Relaxed point defects in Zn2V2O7 (C2/c)

Each is one defect in a periodic cell, named by the atoms that it adds and removes. Nearby atoms may have rearranged, and its site needn't be the most stable one. Unless it was free, the lattice is the bulk crystal's, which may come from another functional.

Ti in place of one V atom (O56TiV15Zn16, atomic moments summing to 0.9 μB), loosely relaxed in r2SCAN:
88
Lattice="-3.7511 0 -9.3889 7.4703 -8.262 -0.0018 -7.4703 -8.262 0.0018" pbc="T T T"
Zn -1.422 -11.785 -9.212
Zn -5.157 -7.648 -9.207
Zn 2.294 -7.646 -9.203
Zn -1.414 -3.522 -9.197
O -3.325 -15.751 -8.418
O -2.583 -13.081 -8.372
O -7.045 -11.586 -8.365
O 0.409 -11.619 -8.405
O -3.327 -7.479 -8.385
O 1.172 -8.956 -8.318
O -6.317 -8.921 -8.313
O -2.601 -4.802 -8.331
O -2.124 -10.169 -8.09
O -5.847 -6.017 -8.082
O 1.614 -6.019 -8.101
O -2.128 -1.908 -8.112
V -2.609 -14.496 -7.483
V -2.616 -6.224 -7.452
V 1.121 -10.38 -7.449
V -6.345 -10.34 -7.428
O -4.675 -10.808 -7.021
O -8.413 -6.681 -7.041
O -0.944 -6.671 -7.048
O -4.688 -2.596 -7.043
V -3.008 -10.372 -6.623
V -6.744 -6.234 -6.626
V 0.724 -6.224 -6.633
V -3.024 -2.115 -6.648
O -3.527 -14.269 -6.049
O -7.247 -10.151 -5.969
O 0.226 -10.162 -5.985
O -3.507 -6.023 -5.988
O 4.396 -8.947 -5.786
O 0.701 -4.806 -5.751
O 0.696 -13.075 -5.747
O -2.31 -11.64 -5.678
O -3.025 -8.953 -5.742
O -6.032 -7.483 -5.679
O 1.426 -7.483 -5.696
O -2.304 -3.344 -5.694
Zn -0.457 -11.778 -4.878
Zn -4.187 -7.653 -4.887
Zn 3.272 -7.646 -4.894
Zn -0.47 -3.529 -4.869
Zn -3.269 -13.02 -4.512
Zn -7.002 -8.867 -4.49
Zn 0.436 -8.854 -4.503
Zn -3.286 -4.731 -4.506
O -1.42 -13.154 -3.705
O -5.152 -9.048 -3.711
O 2.279 -9.003 -3.691
O -0.791 -7.606 -3.682
O -1.461 -4.894 -3.714
O -4.456 -3.427 -3.672
O -4.43 -11.73 -3.613
O -8.169 -7.573 -3.645
O 3.602 -6.372 -3.476
O -0.235 -10.495 -3.388
O -3.986 -6.363 -3.401
O -0.241 -2.228 -3.389
V -0.736 -14.42 -2.759
V 2.982 -10.285 -2.768
V -0.781 -6.186 -2.783
V -4.461 -10.296 -2.749
O 4.653 -9.852 -2.352
O 0.856 -5.771 -2.399
O 0.93 -13.974 -2.338
O -2.796 -9.854 -2.316
Ti 2.624 -6.176 -1.956
V -1.12 -10.296 -1.919
V -4.868 -6.161 -1.933
V -1.146 -2.028 -1.934
O -1.638 -14.623 -1.302
O -5.381 -10.48 -1.305
O 2.084 -10.53 -1.32
O -1.671 -6.382 -1.301
O -1.134 -11.712 -1.033
O -0.416 -9.041 -0.976
O 2.659 -7.667 -0.984
O -4.895 -7.579 -1.048
O -4.159 -4.905 -0.999
O -1.166 -3.44 -1.043
O -0.45 -0.764 -0.997
O 3.321 -4.838 -0.941
Zn -2.332 -12.986 -0.188
Zn -6.076 -8.868 -0.2
Zn 1.427 -8.865 -0.182
Zn -2.32 -4.751 -0.199

Ti in place of one V atom (O56TiV15Zn16, charge +2, atomic moments summing to 0.9 μB), loosely relaxed in r2SCAN:
88
Lattice="-3.7511 0 -9.3889 7.4703 -8.262 -0.0018 -7.4703 -8.262 0.0018" pbc="T T T"
Zn -5.711 -12.969 -9.376
Zn -1.395 -11.805 -9.217
Zn 2.293 -7.692 -9.191
Zn -5.162 -7.628 -9.232
Zn -1.359 -3.373 -8.927
O -3.201 -7.446 -8.59
O -6.937 -11.621 -8.452
O -3.32 -15.745 -8.444
O -2.609 -13.07 -8.381
O 0.432 -11.63 -8.403
O 1.037 -8.912 -8.372
O -2.547 -4.755 -8.38
O -6.189 -8.958 -8.264
O -5.838 -6.069 -8.107
O -2.05 -1.771 -8.057
O -2.14 -10.245 -8.04
O 1.669 -6.045 -8.01
V -2.603 -14.497 -7.509
V 1.096 -10.335 -7.487
V -2.605 -6.199 -7.518
V -6.296 -10.377 -7.405
O -8.408 -6.664 -7.052
O -4.671 -2.435 -7.112
O -0.961 -6.6 -7.031
O -4.672 -10.899 -6.923
V -3.011 -10.382 -6.567
V -6.728 -6.268 -6.635
V 0.713 -6.196 -6.585
V -3.02 -2.033 -6.635
O -3.535 -14.294 -6.075
O -3.561 -6.022 -6.104
O -7.274 -10.179 -6.011
O 0.249 -10.166 -5.992
O 0.76 -13.108 -5.761
O -3.061 -8.9 -5.806
O 4.472 -8.915 -5.705
O -6.071 -7.536 -5.652
O 0.698 -4.774 -5.706
O -2.385 -3.339 -5.722
O -2.266 -11.559 -5.552
O 1.361 -7.464 -5.625
Zn 3.226 -7.683 -4.963
Zn -0.355 -11.803 -4.889
Zn -4.226 -7.663 -4.923
Zn -0.575 -3.542 -4.89
Zn -3.09 -13.088 -4.633
Zn -3.451 -4.712 -4.582
Zn -7.061 -8.908 -4.503
Zn 0.372 -8.855 -4.503
O -1.019 -7.708 -3.758
O -1.609 -4.964 -3.803
O -1.361 -13.19 -3.694
O -5.143 -9.266 -3.748
O 2.241 -8.978 -3.655
O 2.919 -11.674 -3.634
O -8.159 -7.622 -3.548
O -4.069 -6.372 -3.47
O 3.569 -6.428 -3.504
O -4.505 -12.07 -3.423
O -0.171 -10.528 -3.386
O -0.238 -2.279 -3.408
V -0.964 -6.27 -2.901
V 2.97 -10.246 -2.766
V -0.725 -14.447 -2.705
V -4.477 -10.43 -2.722
O 0.758 -5.886 -2.669
Ti 2.487 -5.465 -2.562
O -2.815 -10.04 -2.412
O 4.65 -9.812 -2.421
O 0.925 -13.986 -2.271
V -1.098 -10.341 -1.965
V -1.166 -2.042 -1.964
V -4.87 -6.188 -1.946
O -1.721 -6.405 -1.356
O -1.64 -14.585 -1.231
O -5.308 -10.581 -1.243
O 2.156 -10.363 -1.219
O -0.488 -9.017 -1.064
O -4.865 -7.644 -1.115
O -1.212 -3.469 -1.107
O -0.98 -11.718 -1.03
O -4.171 -4.926 -1.009
O -0.442 -0.82 -0.988
O 3.383 -5.033 -0.796
O 2.907 -6.3 -0.739
Zn -6.083 -8.843 -0.218
Zn -2.324 -4.771 -0.205
Zn 1.241 -9.03 -0.112

Ti in place of one V atom (O112TiV31Zn32, charge +1), relaxed in r2SCAN:
176
Lattice="-3.7511 8.262 -9.3889 -3.7511 -8.262 -9.3889 -14.9406 0 0.0036" pbc="T T T"
O -22.001 0.786 -17.861
O -14.577 0.802 -17.791
O -17.578 -0.686 -17.745
O -10.063 -0.639 -17.7
O -19.663 1.632 -16.442
O -12.209 1.61 -16.421
V -14.266 -2.091 -16.002
V -6.722 -2.08 -16.017
V -17.985 2.05 -16.035
V -10.53 2.039 -16.027
O -7.33 2.269 -15.518
O -18.488 -1.887 -15.393
O -10.993 -1.894 -15.36
O -14.793 2.249 -15.396
O -14.306 -0.682 -15.12
O -6.724 -0.653 -15.143
O -17.302 0.79 -15.086
O -9.833 0.779 -15.08
Zn -7.967 0.592 -14.378
Zn -19.159 -3.527 -14.276
Zn -11.702 -3.54 -14.281
Zn -15.463 0.619 -14.283
Zn -6.91 3.467 -14.021
Zn -18.282 -0.589 -13.909
Zn -10.831 -0.585 -13.877
Zn -14.6 3.516 -13.893
O -20.156 -4.911 -13.101
O -12.695 -4.946 -13.13
O -15.761 -3.473 -13.097
O -16.438 -0.777 -13.114
O -8.973 -0.73 -13.08
O -12.187 0.583 -13.133
O -12.756 3.327 -13.133
O -20.091 3.393 -13.078
O -15.761 4.818 -13.051
O -8.206 -3.407 -12.979
O -19.41 0.698 -12.993
O -7.588 1.826 -12.929
O -11.464 -2.265 -12.784
O -18.963 -2.216 -12.802
O -15.229 1.888 -12.785
O -8.219 4.457 -12.732
V -15.762 -2.062 -12.198
V -12.105 2.01 -12.248
V -8.232 -1.957 -12.146
V -19.432 2.119 -12.118
O -10.403 2.368 -12.032
O -17.783 -5.73 -11.753
O -14.08 -1.652 -11.806
O -6.573 -1.467 -11.794
Ti -8.63 2.694 -11.813
O -10.326 -5.693 -11.734
O -17.762 2.549 -11.714
V -16.101 -6.147 -11.356
V -12.417 -2.055 -11.365
V -4.922 -1.985 -11.354
V -8.665 -6.152 -11.331
V -16.098 2.097 -11.31
V -12.363 6.213 -11.325
V -4.835 6.202 -11.31
O -12.887 -6.382 -10.709
O -5.41 -6.354 -10.699
O -16.638 -2.233 -10.72
O -12.898 1.895 -10.713
O -16.6 6.04 -10.687
O -9.065 -2.073 -10.613
O -5.349 1.942 -10.634
O -9.068 6.015 -10.621
O -12.405 -3.456 -10.458
O -5.008 -3.412 -10.496
O -15.395 -4.878 -10.435
O -7.963 -4.897 -10.382
O -11.75 -0.766 -10.427
O -4.209 -0.765 -10.374
O -16.105 0.684 -10.416
O -15.406 3.37 -10.386
O -12.375 4.805 -10.43
O -4.782 4.807 -10.389
O -7.844 3.358 -10.151
O -8.322 1.966 -10.099
Zn -13.578 -4.74 -9.602
Zn -6.106 -4.737 -9.605
Zn -17.303 -0.592 -9.601
Zn -13.568 3.523 -9.599
Zn -17.25 7.667 -9.603
Zn -9.845 7.694 -9.552
Zn -10.026 -0.757 -9.505
Zn -5.892 3.55 -9.441
Zn -12.667 -7.653 -9.208
Zn -5.169 -7.63 -9.214
Zn -16.366 -3.497 -9.236
Zn -8.877 -3.512 -9.193
Zn -12.666 0.647 -9.212
Zn -5.182 0.608 -9.174
Zn -16.399 4.738 -9.204
Zn -8.845 4.817 -8.99
O -10.717 0.789 -8.529
O -17.547 -4.787 -8.422
O -14.541 -3.334 -8.419
O -7.042 -3.346 -8.405
O -18.271 0.781 -8.385
O -14.548 4.904 -8.4
O -6.967 4.941 -8.366
O -10.088 -4.789 -8.342
O -13.779 -0.666 -8.317
O -6.38 -0.659 -8.332
O -17.586 3.463 -8.342
O -10.04 3.489 -8.273
O -13.353 -6.022 -8.116
O -5.9 -6.024 -8.108
O -17.063 -1.878 -8.104
O -13.308 2.25 -8.095
O -17.05 6.374 -8.103
O -9.586 6.428 -8.059
O -9.594 -1.954 -8.036
O -5.796 2.227 -8.002
V -17.566 -6.205 -7.539
V -10.125 -6.205 -7.456
V -13.842 -2.094 -7.455
V -6.366 -2.086 -7.454
V -17.574 2.046 -7.451
V -10.03 2.014 -7.495
V -13.846 6.162 -7.466
V -6.313 6.214 -7.412
O -15.89 1.628 -7.066
O -12.168 5.717 -7.058
O -12.184 -2.572 -7.032
O -4.683 -2.492 -7.034
O -8.375 1.59 -6.999
O -4.655 5.76 -6.998
V -10.524 -2.126 -6.593
V -3.004 -2.069 -6.644
V -6.71 2.005 -6.557
V -14.221 2.052 -6.64
O -10.947 2.188 -6.052
O -14.738 -1.883 -5.992
O -7.262 -1.916 -5.99
O -3.505 2.249 -5.979
O -14.23 -4.79 -5.77
O -2.995 -0.652 -5.757
O -14.229 3.467 -5.75
O -6.782 -4.806 -5.747
O -2.32 -3.331 -5.678
O -10.534 -0.686 -5.746
O -13.539 0.792 -5.687
O -6.736 3.426 -5.679
O -9.8 4.919 -5.674
O -2.307 4.915 -5.679
O -9.823 -3.357 -5.639
O -6.021 0.732 -5.61
Zn -15.372 -3.504 -4.89
Zn -7.976 -3.546 -4.885
Zn -11.701 0.606 -4.907
Zn -4.168 0.593 -4.878
Zn -7.012 -0.662 -4.485
Zn -14.513 -0.586 -4.505
Zn -10.79 3.511 -4.544
Zn -3.318 3.545 -4.491
O -5.108 -1.015 -3.751
O -12.667 -0.763 -3.7
O -8.161 0.646 -3.626
O -15.708 0.673 -3.65
O -7.682 -2.283 -3.381
O -15.149 -2.235 -3.386
O -11.476 1.909 -3.444
O -4.029 1.891 -3.408
V -11.97 -2.03 -2.773
V -15.704 2.097 -2.772
V -8.234 2.083 -2.774
V -4.453 -2.169 -2.692
O -10.279 -1.63 -2.381
O -2.8 -1.72 -2.34
O -12.336 0.705 -1.071
O -4.941 0.67 -1.091
O -7.911 -0.794 -0.99
O -0.434 -0.766 -1.018

Sn in place of one V atom (O56SnV15Zn16, charge -1), loosely relaxed in r2SCAN:
88
Lattice="-3.7511 0 -9.3889 7.4703 -8.262 -0.0018 -7.4703 -8.262 0.0018" pbc="T T T"
Zn -1.426 -11.775 -9.216
Zn -5.166 -7.637 -9.207
Zn 2.254 -7.635 -9.228
Zn -1.434 -3.516 -9.231
O -3.34 -15.744 -8.457
O -2.588 -13.082 -8.419
O 0.403 -11.609 -8.418
O -3.339 -7.461 -8.381
O -7.05 -11.547 -8.343
O 1.254 -8.977 -8.258
O -6.332 -8.891 -8.307
O -2.629 -4.792 -8.334
O -2.14 -10.178 -8.089
O -5.857 -6.002 -8.085
O 1.609 -6.004 -8.105
O -2.156 -1.917 -8.13
V -2.618 -14.491 -7.522
V 1.144 -10.411 -7.428
V -6.351 -10.308 -7.414
V -2.63 -6.205 -7.448
O -4.681 -10.773 -6.998
O -8.422 -6.671 -7.047
O -0.952 -6.633 -7.045
O -4.68 -2.684 -7.028
V -3.028 -2.147 -6.658
V -3.007 -10.349 -6.614
V -6.753 -6.227 -6.631
V 0.721 -6.205 -6.638
O -3.55 -14.237 -6.12
O 0.25 -10.166 -5.97
O -7.258 -10.125 -5.958
O -3.506 -5.996 -5.974
O 0.695 -13.065 -5.758
O 4.355 -8.969 -5.818
O -2.304 -11.615 -5.681
O -2.996 -8.918 -5.745
O -6.031 -7.47 -5.683
O 1.4 -7.475 -5.699
O 0.717 -4.79 -5.747
O -2.279 -3.351 -5.69
Zn 3.255 -7.642 -4.952
Zn -0.454 -11.77 -4.878
Zn -4.18 -7.633 -4.893
Zn -0.454 -3.524 -4.86
Zn -3.282 -13.004 -4.541
Zn -6.991 -8.857 -4.473
Zn 0.425 -8.842 -4.493
Zn -3.272 -4.712 -4.473
O -1.397 -13.13 -3.705
O -4.472 -11.7 -3.677
O -5.134 -9.022 -3.712
O -8.176 -7.56 -3.668
O -0.847 -7.624 -3.694
O -1.434 -4.896 -3.692
O -4.461 -3.371 -3.713
O 2.252 -8.965 -3.647
O 3.707 -6.392 -3.579
O -0.25 -10.489 -3.384
O -4.024 -6.337 -3.402
O -0.237 -2.224 -3.385
V -0.771 -14.417 -2.765
V -4.474 -10.303 -2.762
V -0.768 -6.215 -2.776
V 2.957 -10.264 -2.748
O 0.875 -5.896 -2.369
O 0.893 -14 -2.289
O -2.805 -9.904 -2.287
O 4.654 -9.901 -2.333
V -1.115 -10.303 -1.905
Sn 2.774 -6.343 -1.88
V -4.889 -6.16 -1.922
V -1.144 -2.042 -1.927
O 2.015 -10.594 -1.353
O -1.722 -14.627 -1.332
O -5.429 -10.462 -1.339
O -1.688 -6.387 -1.308
O -1.082 -11.711 -1.003
O -0.425 -9.027 -0.979
O -4.877 -7.579 -1.038
O -4.16 -4.9 -1.012
O 3.357 -4.735 -0.955
O -1.129 -3.448 -1.02
O -0.473 -0.752 -1.013
O 2.905 -7.934 -0.816
Zn -2.333 -12.943 -0.178
Zn -6.094 -8.863 -0.218
Zn 1.411 -8.861 -0.167
Zn -2.321 -4.746 -0.211

Sn in place of one V atom (O56SnV15Zn16, charge +1), loosely relaxed in r2SCAN:
88
Lattice="-3.7511 0 -9.3889 7.4703 -8.262 -0.0018 -7.4703 -8.262 0.0018" pbc="T T T"
Zn -1.404 -11.773 -9.244
Zn 2.29 -7.677 -9.21
Zn -5.2 -7.626 -9.231
Zn -1.378 -3.49 -9.007
O -3.302 -15.741 -8.488
O -3.291 -7.48 -8.521
O -2.608 -13.053 -8.446
O -6.95 -11.579 -8.402
O 0.394 -11.637 -8.387
O 1.091 -8.944 -8.37
O -6.248 -8.928 -8.254
O -2.678 -4.748 -8.312
O -5.847 -6.045 -8.09
O -2.078 -1.854 -8.107
O -2.114 -10.219 -8.021
O 1.642 -6.051 -8.036
V -2.599 -14.473 -7.563
V 1.103 -10.361 -7.483
V -2.628 -6.212 -7.514
V -6.308 -10.35 -7.386
O -4.685 -2.545 -7.143
O -8.407 -6.604 -7.034
O -0.973 -6.602 -7.006
O -4.657 -10.823 -6.897
V -3.035 -2.102 -6.683
V -6.718 -6.251 -6.614
V 0.704 -6.203 -6.602
V -2.985 -10.367 -6.547
O -3.564 -14.251 -6.17
O -3.56 -6.047 -6.078
O -7.302 -10.184 -5.993
O 0.284 -10.158 -5.974
O 4.396 -8.958 -5.797
O -2.984 -8.908 -5.737
O -6.056 -7.536 -5.657
O -6.647 -4.827 -5.743
O 0.69 -4.781 -5.72
O -2.384 -3.358 -5.719
O -2.238 -11.578 -5.571
O 1.385 -7.464 -5.643
Zn 3.254 -7.658 -5.015
Zn -0.316 -11.791 -4.875
Zn -4.212 -7.687 -4.91
Zn -0.574 -3.569 -4.879
Zn -3.046 -13.107 -4.654
Zn -3.482 -4.712 -4.582
Zn -7.022 -8.933 -4.499
Zn 0.408 -8.838 -4.499
O -5.134 -9.332 -3.8
O -1.659 -4.94 -3.787
O -1.27 -13.187 -3.726
O 2.925 -11.6 -3.66
O -0.872 -7.628 -3.693
O 2.248 -8.884 -3.598
O -8.135 -7.656 -3.58
O 3.872 -6.487 -3.608
O -4.095 -6.375 -3.468
O -4.454 -12.149 -3.388
O -0.158 -10.507 -3.373
O -0.242 -2.307 -3.394
V -4.475 -10.498 -2.754
V 2.975 -10.189 -2.758
V -0.946 -6.185 -2.844
V -0.726 -14.48 -2.732
O 0.668 -5.596 -2.519
O -2.818 -10.034 -2.44
O 4.657 -9.777 -2.421
Sn 2.582 -5.722 -2.415
O 0.922 -14.055 -2.241
V -1.122 -10.35 -1.963
V -1.167 -2.037 -1.962
V -4.866 -6.204 -1.929
O -1.645 -14.618 -1.274
O -5.309 -10.574 -1.282
O -1.774 -6.392 -1.337
O 2.163 -10.312 -1.212
O -1.072 -11.747 -1.052
O -4.817 -7.652 -1.085
O -1.262 -3.448 -1.086
O -0.516 -9.047 -1.025
O -4.186 -4.901 -1.031
O -0.426 -0.823 -0.995
O 3.33 -5.003 -0.653
O 2.844 -6.476 -0.546
Zn -6.061 -8.866 -0.227
Zn -2.359 -4.761 -0.189
Zn -2.158 -13.004 -0.078
Zn 1.226 -8.988 -0.081

Sn in place of one V atom (O56SnV15Zn16, charge +3), loosely relaxed in r2SCAN:
88
Lattice="-3.7511 0 -9.3889 7.4703 -8.262 -0.0018 -7.4703 -8.262 0.0018" pbc="T T T"
Zn -1.402 -11.784 -9.196
Zn -5.232 -7.631 -9.157
Zn 2.442 -7.613 -9.017
Zn -1.493 -3.448 -9.049
Zn -4.826 -12.567 -8.725
O -2.821 -12.98 -8.506
O 1.08 -8.872 -8.463
O -3.181 -15.728 -8.391
O -7.132 -11.616 -8.419
O 0.396 -11.581 -8.37
O -3.376 -7.494 -8.367
O -2.64 -4.792 -8.361
O -6.337 -8.955 -8.293
O -2.133 -10.179 -8.071
O -5.776 -5.955 -8.055
O 1.782 -5.92 -8.071
O -2.121 -1.82 -8.024
V -2.572 -14.385 -7.519
V -6.404 -10.403 -7.472
V 1.083 -10.274 -7.499
V -2.623 -6.226 -7.483
O -4.702 -11.082 -7.283
O -0.913 -6.647 -7.233
O -8.375 -6.386 -7.072
O -4.72 -2.444 -7.083
V -3.085 -10.477 -6.671
V 0.706 -6.17 -6.711
V -6.67 -6.11 -6.586
V -3.049 -2.079 -6.593
O -3.54 -14.179 -6.147
O 0.205 -10.068 -6.033
O -3.404 -6.079 -5.956
O -7.16 -10.196 -5.937
O -3.306 -9.08 -5.814
O 0.627 -4.798 -5.791
O 0.853 -12.97 -5.684
O -2.284 -11.66 -5.705
O 4.403 -8.946 -5.675
O 1.322 -7.46 -5.731
O -6.052 -7.417 -5.66
O -2.337 -3.356 -5.684
Zn 3.167 -7.581 -5.163
Zn -0.415 -11.71 -4.931
Zn -0.497 -3.491 -4.864
Zn -4.206 -7.656 -4.846
Zn -3.235 -12.991 -4.5
Zn -6.973 -8.838 -4.519
Zn 0.36 -8.8 -4.516
Zn -3.215 -4.765 -4.489
O -1.331 -13.119 -3.678
O -0.999 -7.658 -3.712
O -8.119 -7.478 -3.665
O 3.74 -6.461 -3.691
O -1.348 -4.92 -3.673
O -4.479 -11.766 -3.649
O -5.187 -9.063 -3.64
O 2.237 -8.949 -3.626
O -4.275 -3.368 -3.581
O -0.185 -10.47 -3.398
O -4.007 -6.321 -3.382
O -0.42 -2.112 -3.407
V -0.775 -6.28 -2.794
V -0.689 -14.37 -2.736
V -4.485 -10.362 -2.746
V 2.927 -10.233 -2.744
O 1.078 -6.221 -2.581
O -2.798 -9.978 -2.364
O 0.911 -14.005 -2.153
O 4.534 -9.362 -2.228
Sn 3.982 -7.399 -2.063
V -1.122 -10.347 -1.949
V -4.829 -6.175 -1.878
V -1.201 -1.844 -1.917
O -1.831 -14.828 -1.343
O -5.353 -10.603 -1.257
O 2.093 -10.427 -1.258
O -1.551 -6.322 -1.267
O 1.637 -6.079 -1.299
O -1.03 -11.782 -1.068
O -1.39 -3.273 -1.11
O -0.53 -9.047 -0.996
O -4.76 -7.608 -1.027
O -0.345 -0.713 -0.978
O 2.359 -7.364 -0.899
O -4.142 -4.915 -0.936
Zn -5.939 -8.888 -0.198
Zn -2.291 -4.701 -0.157
Zn 1.231 -8.905 -0.12

Sn in place of one V atom (O56SnV15Zn16, atomic moments summing to 0.9 μB), loosely relaxed in r2SCAN:
88
Lattice="-3.7511 0 -9.3889 7.4703 -8.262 -0.0018 -7.4703 -8.262 0.0018" pbc="T T T"
Zn -1.423 -11.775 -9.213
Zn -5.175 -7.633 -9.204
Zn 2.269 -7.633 -9.228
Zn -1.429 -3.505 -9.206
O -3.329 -15.755 -8.456
O -2.582 -13.085 -8.41
O -7.051 -11.562 -8.353
O 0.404 -11.605 -8.421
O -3.335 -7.453 -8.395
O 1.256 -8.973 -8.268
O -6.324 -8.904 -8.299
O -2.618 -4.783 -8.332
O -2.144 -10.185 -8.089
O -5.859 -6.005 -8.086
O 1.621 -6.011 -8.101
O -2.145 -1.919 -8.131
V -2.608 -14.497 -7.52
V 1.145 -10.407 -7.433
V -6.35 -10.321 -7.412
V -2.628 -6.203 -7.449
O -0.95 -6.637 -7.062
O -4.685 -10.793 -6.996
O -8.419 -6.68 -7.044
O -4.678 -2.689 -7.035
V -3.033 -2.153 -6.658
V -3.013 -10.358 -6.612
V -6.75 -6.231 -6.629
V 0.721 -6.208 -6.64
O -3.548 -14.25 -6.116
O 0.255 -10.163 -5.972
O -7.261 -10.137 -5.958
O -3.505 -6 -5.978
O 0.696 -13.068 -5.758
O 4.35 -8.977 -5.82
O 0.71 -4.794 -5.752
O -2.299 -11.617 -5.678
O -3.014 -8.927 -5.748
O -6.033 -7.478 -5.677
O 1.399 -7.478 -5.696
O -2.285 -3.353 -5.687
Zn 3.257 -7.64 -4.966
Zn -0.443 -11.767 -4.878
Zn -4.184 -7.636 -4.889
Zn -0.456 -3.529 -4.854
Zn -3.268 -13 -4.558
Zn -6.994 -8.855 -4.478
Zn 0.423 -8.838 -4.495
Zn -3.283 -4.712 -4.478
O -1.397 -13.13 -3.705
O -4.462 -11.719 -3.658
O -5.136 -9.039 -3.704
O -8.181 -7.562 -3.658
O -0.854 -7.623 -3.695
O -1.444 -4.896 -3.695
O -4.464 -3.357 -3.713
O 2.262 -8.931 -3.632
O 3.715 -6.39 -3.588
O -0.229 -10.485 -3.382
O -4.039 -6.325 -3.409
O -0.228 -2.225 -3.385
V -0.779 -14.418 -2.76
V -4.466 -10.312 -2.761
V 2.975 -10.247 -2.758
V -0.783 -6.215 -2.778
O 0.866 -5.891 -2.369
O 0.88 -14.001 -2.275
O -2.799 -9.906 -2.302
O 4.661 -9.873 -2.345
V -1.111 -10.301 -1.911
Sn 2.753 -6.319 -1.918
V -4.897 -6.155 -1.923
V -1.138 -2.035 -1.931
O -1.755 -14.626 -1.33
O -5.408 -10.479 -1.313
O 2.047 -10.548 -1.337
O -1.699 -6.385 -1.311
O -1.085 -11.712 -1.013
O -0.428 -9.024 -0.98
O -4.878 -7.581 -1.048
O -4.17 -4.889 -1.018
O -1.139 -3.44 -1.027
O -0.458 -0.745 -1.017
O 3.34 -4.758 -0.914
O 2.878 -7.914 -0.821
Zn -2.316 -12.945 -0.167
Zn -6.085 -8.86 -0.218
Zn -2.327 -4.743 -0.211
Zn 1.39 -8.873 -0.147

Sn in place of one V atom (O56SnV15Zn16, charge +2, atomic moments summing to 0.8 μB), loosely relaxed in r2SCAN:
88
Lattice="-3.7511 0 -9.3889 7.4703 -8.262 -0.0018 -7.4703 -8.262 0.0018" pbc="T T T"
Zn -1.426 -11.787 -9.228
Zn 2.293 -7.697 -9.197
Zn -5.188 -7.625 -9.213
Zn -1.35 -3.428 -8.971
O -3.228 -7.451 -8.563
O -3.313 -15.751 -8.467
O -2.673 -13.053 -8.454
O -6.945 -11.652 -8.449
O 0.383 -11.634 -8.376
O 1.043 -8.927 -8.383
O -2.521 -4.788 -8.334
O -6.177 -8.991 -8.238
O -5.827 -6.061 -8.098
O -2.053 -1.814 -8.093
O -2.157 -10.232 -8.029
O 1.635 -6.045 -7.999
V -2.607 -14.469 -7.565
V 1.098 -10.345 -7.493
V -2.596 -6.228 -7.49
V -6.294 -10.417 -7.396
O -4.67 -2.477 -7.166
O -8.402 -6.552 -7.053
O -0.959 -6.653 -6.964
O -4.67 -10.921 -6.884
V -3.02 -2.083 -6.675
V -6.713 -6.233 -6.62
V 0.715 -6.223 -6.557
V -3.006 -10.392 -6.549
O -3.546 -14.267 -6.15
O -3.575 -6.032 -6.093
O -7.285 -10.219 -6.007
O 0.298 -10.15 -5.976
O -3.057 -8.921 -5.761
O -2.384 -3.381 -5.756
O 4.464 -8.971 -5.736
O -6.099 -7.532 -5.656
O -6.606 -4.812 -5.746
O -2.199 -11.565 -5.58
O 1.43 -7.483 -5.637
O 0.702 -4.832 -5.611
Zn 3.306 -7.677 -4.997
Zn -0.284 -11.787 -4.875
Zn -4.243 -7.66 -4.934
Zn -0.595 -3.563 -4.885
Zn -2.973 -13.111 -4.676
Zn -3.502 -4.698 -4.582
Zn -7.077 -8.926 -4.513
Zn 0.438 -8.843 -4.495
O -1.673 -4.931 -3.762
O -1.25 -13.182 -3.707
O 2.929 -11.577 -3.674
O -5.176 -9.251 -3.744
O -0.783 -7.567 -3.683
O 2.262 -8.869 -3.579
O -8.194 -7.656 -3.565
O 3.811 -6.439 -3.583
O -4.486 -12.051 -3.533
O -4.105 -6.359 -3.481
O -0.151 -10.484 -3.381
O -0.261 -2.302 -3.401
V -4.478 -10.437 -2.766
V -0.997 -6.169 -2.795
V -0.734 -14.486 -2.71
V 2.976 -10.184 -2.747
Sn 2.406 -5.551 -2.682
O -2.816 -10.015 -2.469
O 4.655 -9.769 -2.396
O 0.92 -14.1 -2.23
O 0.574 -5.545 -2.21
V -1.115 -10.324 -1.975
V -1.177 -2.047 -1.955
V -4.86 -6.227 -1.929
O -5.294 -10.636 -1.289
O -1.895 -6.441 -1.35
O -1.642 -14.594 -1.23
O 2.154 -10.332 -1.211
O -1.037 -11.714 -1.056
O -4.81 -7.685 -1.097
O -1.289 -3.465 -1.091
O -0.52 -9.012 -1.046
O -4.221 -4.915 -1.015
O -0.427 -0.841 -0.982
O 3.296 -5.211 -0.823
O 2.934 -6.521 -0.67
Zn -6.073 -8.859 -0.232
Zn -2.395 -4.767 -0.182
Zn 1.216 -9.013 -0.103
Zn -2.003 -12.989 -0.012
